Relaxed structures: R-3c Ga2O3(01-12) on F-43m GaP(110)

3 cells of Ga2O3(01-12) on 4 of GaP(110), with [01-1-1] along [001]; the film is strained by +2.8% and +2.2% in the plane and −2.2% along its normal. The learned potential PET-MAD placed the film on the substrate, for up to three pairs of terminations. DFT then relaxed up to 6 Å on each side of the interface, with the rest of the substrate held and the rest of the film rigid, and the same atoms of each slab alone.

The interface (100 Ga, 90 O and 40 P atoms), relaxed in r2SCAN+rVV10:
230
Lattice="0 5.4344 0 -15.3709 0 0 0 0 50.4" pbc="T T F"
P -11.534 1.202 7.328
P -7.692 1.202 7.328
P -3.849 1.202 7.328
P -0.006 1.202 7.328
Ga -13.455 2.338 7.928
Ga -9.613 2.338 7.928
Ga -5.77 2.338 7.928
Ga -1.927 2.338 7.928
Ga -11.529 0.001 9.377
Ga -7.686 0.001 9.377
Ga -3.843 0.001 9.377
Ga -0.001 0.001 9.377
P -13.452 4.078 9.463
P -9.609 4.078 9.463
P -5.766 4.078 9.463
P -1.924 4.078 9.463
P -11.529 1.336 11.355
P -7.686 1.336 11.355
P -3.843 1.336 11.355
P -0.001 1.336 11.355
Ga -13.448 2.704 11.392
Ga -9.606 2.704 11.392
Ga -5.763 2.704 11.392
Ga -1.92 2.704 11.392
Ga -11.528 0 13.291
Ga -7.685 0 13.291
Ga -3.843 0 13.291
Ga 0 0 13.291
P -13.45 4.076 13.291
P -9.607 4.076 13.291
P -5.764 4.076 13.291
P -1.921 4.076 13.291
P -11.528 1.359 15.212
P -7.685 1.359 15.212
P -3.843 1.359 15.212
P 0 1.359 15.212
Ga -13.45 2.717 15.212
Ga -9.607 2.717 15.212
Ga -5.764 2.717 15.212
Ga -1.921 2.717 15.212
Ga -11.528 0 17.134
Ga -7.685 0 17.134
Ga -3.843 0 17.134
Ga 0 0 17.134
P -13.45 4.076 17.134
P -9.607 4.076 17.134
P -5.764 4.076 17.134
P -1.921 4.076 17.134
P -11.528 1.359 19.055
P -7.685 1.359 19.055
P -3.843 1.359 19.055
P 0 1.359 19.055
Ga -13.45 2.717 19.055
Ga -9.607 2.717 19.055
Ga -5.764 2.717 19.055
Ga -1.921 2.717 19.055
P -1.933 4.102 20.942
Ga -15.35 5.365 20.89
Ga -11.514 0 20.997
Ga -7.689 0.043 21.033
P -13.429 4.044 20.982
P -9.594 4.059 21.033
P -5.782 4.092 20.98
Ga -3.868 5.429 20.954
P -0.059 1.292 22.741
P -3.821 1.451 22.8
Ga -1.887 2.685 22.787
P -11.559 1.327 22.945
Ga -13.526 2.615 22.868
P -7.611 1.422 22.994
Ga -9.612 2.676 22.991
Ga -5.696 2.833 22.968
Ga -3.651 0.082 24.614
Ga -0.157 0.13 24.73
P -13.75 4.05 24.695
P -1.922 3.967 24.726
P -9.641 4.123 24.845
Ga -11.76 5.26 24.785
Ga -7.621 5.361 24.824
P -5.515 4.178 24.891
O -12.454 0.713 26.232
O -2.272 3.254 26.196
O -3.114 0.42 26.558
O -7.81 0.508 26.602
Ga -1.148 0.987 26.775
Ga -13.852 3.473 26.942
Ga -4.009 3.947 26.935
O -7.126 3.176 27.01
O -12.013 3.273 27.117
Ga -8.917 3.767 27.058
Ga -6.373 1.428 27.294
Ga -11.328 1.521 27.348
O -14.968 2.196 27.708
O -0.233 4.952 27.731
O -4.756 2.386 27.752
O -10.255 5.215 27.802
O -5.32 5.218 27.838
O -9.737 2.317 27.897
Ga -3.725 0.917 28.425
Ga -1.264 3.598 28.529
Ga -14.13 0.749 28.608
Ga -8.836 0.849 28.636
Ga -6.422 3.871 28.614
O -1.959 1.724 28.706
Ga -11.524 4.165 28.657
O -3.01 4.383 28.783
O -13.405 4.38 28.897
O -12.331 1.341 28.963
O -7.139 1.593 29.035
O -8.173 4.45 28.996
O -14.915 0.733 30.316
O -9.747 0.775 30.345
O -4.528 0.768 30.262
O -0.488 3.435 30.272
O -10.777 3.519 30.265
O -5.586 3.506 30.273
Ga -11.527 1.515 30.648
Ga -1.283 1.527 30.597
Ga -3.809 4.262 30.576
Ga -6.329 1.479 30.682
Ga -14.105 4.192 30.677
Ga -8.958 4.21 30.693
O -2.258 0.018 31.325
O -2.817 2.741 31.319
O -12.543 0.005 31.39
O -7.377 0.031 31.417
O -13.077 2.723 31.358
O -7.948 2.754 31.401
Ga -14.084 1.255 32.092
Ga -8.96 1.255 32.092
Ga -3.836 1.255 32.092
Ga -11.513 3.974 32.09
Ga -6.389 3.974 32.09
Ga -1.266 3.974 32.09
O -10.741 2.01 32.437
O -5.617 2.01 32.437
O -0.493 2.01 32.437
O -14.857 4.729 32.437
O -9.733 4.729 32.437
O -4.61 4.729 32.437
O -13.303 1.091 33.84
O -8.179 1.091 33.84
O -3.056 1.091 33.84
O -12.293 3.808 33.838
O -7.17 3.808 33.838
O -2.046 3.808 33.838
Ga -11.523 1.846 34.185
Ga -6.399 1.846 34.185
Ga -1.275 1.846 34.185
Ga -14.075 4.562 34.184
Ga -8.951 4.562 34.184
Ga -3.828 4.562 34.184
O -10.514 0.358 34.913
O -5.391 0.358 34.913
O -0.267 0.358 34.913
O -15.083 3.074 34.911
O -9.96 3.074 34.911
O -4.836 3.074 34.911
Ga -14.075 1.587 35.639
Ga -8.951 1.587 35.639
Ga -3.828 1.587 35.639
Ga -11.522 4.303 35.641
Ga -6.398 4.303 35.641
Ga -1.275 4.303 35.641
O -12.295 2.342 35.986
O -7.172 2.342 35.986
O -2.048 2.342 35.986
O -13.302 5.058 35.986
O -8.179 5.058 35.986
O -3.055 5.058 35.986
O -14.855 1.421 37.387
O -9.731 1.421 37.387
O -4.608 1.421 37.387
O -10.741 4.139 37.389
O -5.617 4.139 37.389
O -0.494 4.139 37.389
Ga -11.513 2.175 37.733
Ga -6.389 2.175 37.733
Ga -1.266 2.175 37.733
Ga -14.085 4.894 37.734
Ga -8.961 4.894 37.734
Ga -3.837 4.894 37.734
O -12.522 0.688 38.46
O -7.398 0.688 38.46
O -2.274 0.688 38.46
O -13.076 3.406 38.462
O -7.952 3.406 38.462
O -2.829 3.406 38.462
Ga -14.073 1.924 39.18
Ga -8.949 1.924 39.18
Ga -3.826 1.924 39.18
Ga -11.524 4.641 39.179
Ga -6.401 4.641 39.179
Ga -1.277 4.641 39.179
O -10.721 2.664 39.562
O -5.598 2.664 39.562
O -0.474 2.664 39.562
O -14.875 5.382 39.562
O -9.751 5.382 39.562
O -4.628 5.382 39.562
O -13.252 1.766 40.874
O -8.129 1.766 40.874
O -3.005 1.766 40.874
O -12.339 4.482 40.876
O -7.216 4.482 40.876
O -2.092 4.482 40.876
Ga -11.445 2.5 41.335
Ga -6.322 2.5 41.335
Ga -1.198 2.5 41.335
Ga -14.149 5.216 41.335
Ga -9.025 5.216 41.335
Ga -3.901 5.216 41.335
O -10.555 0.947 42.117
O -5.431 0.947 42.117
O -0.307 0.947 42.117
O -15.039 3.662 42.115
O -9.915 3.662 42.115
O -4.791 3.662 42.115
Ga -13.853 2.24 42.636
Ga -8.729 2.24 42.636
Ga -3.606 2.24 42.636
Ga -11.74 4.958 42.636
Ga -6.617 4.958 42.636
Ga -1.493 4.958 42.636
O -13.336 0.429 43.064
O -8.212 0.429 43.064
O -3.088 0.429 43.064
O -12.257 3.146 43.065
O -7.133 3.146 43.065
O -2.01 3.146 43.065

The strained slab of R-3c Ga2O3(01-12) alone (60 Ga and 90 O atoms), relaxed in r2SCAN+rVV10:
150
Lattice="0 5.4344 0 -15.3709 0 0 0 0 30.24" pbc="T T F"
O -13.327 0.302 6.993
O -8.204 0.302 6.993
O -3.08 0.302 6.993
O -12.275 3.019 6.993
O -7.151 3.019 6.993
O -2.028 3.018 6.993
Ga -11.735 1.212 7.412
Ga -6.611 1.212 7.411
Ga -1.488 1.211 7.411
Ga -13.867 3.929 7.411
Ga -8.743 3.929 7.411
Ga -3.619 3.929 7.411
O -15.052 2.492 7.925
O -9.928 2.492 7.925
O -4.804 2.492 7.925
O -10.55 5.21 7.924
O -5.426 5.209 7.924
O -0.303 5.21 7.924
Ga -14.149 0.95 8.706
Ga -3.901 0.95 8.706
Ga -9.025 0.95 8.706
Ga -11.453 3.667 8.705
Ga -6.33 3.667 8.705
Ga -1.206 3.667 8.705
O -12.344 1.657 9.176
O -7.22 1.657 9.176
O -2.096 1.657 9.175
O -13.258 4.373 9.176
O -8.134 4.374 9.176
O -3.011 4.373 9.176
O -14.877 0.779 10.471
O -9.753 0.779 10.471
O -4.629 0.779 10.47
O -10.725 3.495 10.471
O -5.602 3.495 10.471
O -0.478 3.495 10.471
Ga -11.528 1.505 10.866
Ga -6.404 1.505 10.866
Ga -1.28 1.505 10.866
Ga -14.075 4.222 10.866
Ga -8.951 4.222 10.866
Ga -3.828 4.222 10.866
O -12.532 0.031 11.601
O -7.408 0.031 11.601
O -2.285 0.031 11.601
O -13.071 2.747 11.6
O -7.947 2.747 11.6
O -2.824 2.748 11.6
Ga -14.086 1.264 12.292
Ga -8.963 1.264 12.292
Ga -3.839 1.264 12.292
Ga -11.516 3.983 12.29
Ga -6.392 3.983 12.29
Ga -1.268 3.983 12.29
O -10.743 2.02 12.637
O -5.62 2.02 12.637
O -0.496 2.02 12.637
O -14.86 4.738 12.637
O -9.736 4.738 12.637
O -4.613 4.738 12.637
O -13.306 1.1 14.04
O -8.182 1.1 14.04
O -3.058 1.1 14.04
O -12.296 3.817 14.038
O -7.172 3.817 14.038
O -2.049 3.817 14.038
Ga -11.525 1.856 14.385
Ga -6.402 1.856 14.385
Ga -1.278 1.856 14.385
Ga -14.078 4.571 14.384
Ga -8.954 4.571 14.384
Ga -3.83 4.571 14.384
O -10.517 0.367 15.113
O -5.393 0.367 15.113
O -0.27 0.367 15.113
O -15.086 3.084 15.111
O -9.963 3.084 15.111
O -4.839 3.084 15.111
Ga -14.078 1.597 15.839
Ga -8.954 1.597 15.839
Ga -3.83 1.597 15.839
Ga -11.525 4.312 15.841
Ga -6.401 4.312 15.841
Ga -1.277 4.312 15.841
O -12.298 2.351 16.186
O -7.174 2.351 16.186
O -2.051 2.351 16.186
O -13.305 5.068 16.186
O -8.181 5.068 16.186
O -3.058 5.068 16.186
O -14.858 1.431 17.587
O -9.734 1.431 17.587
O -4.611 1.431 17.587
O -10.744 4.148 17.589
O -5.62 4.148 17.589
O -0.496 4.148 17.589
Ga -11.516 2.184 17.934
Ga -6.392 2.184 17.934
Ga -1.268 2.184 17.934
Ga -14.087 4.904 17.934
Ga -8.963 4.904 17.934
Ga -3.84 4.904 17.934
O -12.524 0.697 18.66
O -7.401 0.697 18.66
O -2.277 0.697 18.66
O -13.079 3.415 18.662
O -7.955 3.415 18.662
O -2.831 3.415 18.662
Ga -14.076 1.933 19.38
Ga -8.952 1.933 19.38
Ga -3.829 1.933 19.38
Ga -11.527 4.651 19.379
Ga -6.403 4.651 19.379
Ga -1.28 4.651 19.379
O -10.724 2.673 19.762
O -5.6 2.673 19.762
O -0.477 2.673 19.762
O -14.878 5.391 19.762
O -9.754 5.391 19.762
O -4.63 5.391 19.762
O -13.255 1.776 21.074
O -8.132 1.776 21.074
O -3.008 1.776 21.074
O -12.342 4.492 21.076
O -7.218 4.492 21.076
O -2.095 4.492 21.076
Ga -11.448 2.51 21.535
Ga -6.324 2.51 21.535
Ga -1.201 2.51 21.535
Ga -14.151 5.226 21.535
Ga -9.028 5.226 21.535
Ga -3.904 5.226 21.535
O -10.557 0.956 22.317
O -5.434 0.956 22.317
O -0.31 0.956 22.317
O -15.041 3.672 22.315
O -9.918 3.672 22.315
O -4.794 3.672 22.315
Ga -13.855 2.249 22.836
Ga -8.732 2.249 22.836
Ga -3.608 2.249 22.836
Ga -11.743 4.968 22.836
Ga -6.619 4.968 22.836
Ga -1.496 4.968 22.836
O -13.338 0.439 23.264
O -8.215 0.439 23.264
O -3.091 0.439 23.264
O -12.26 3.156 23.265
O -7.136 3.156 23.265
O -2.013 3.156 23.265
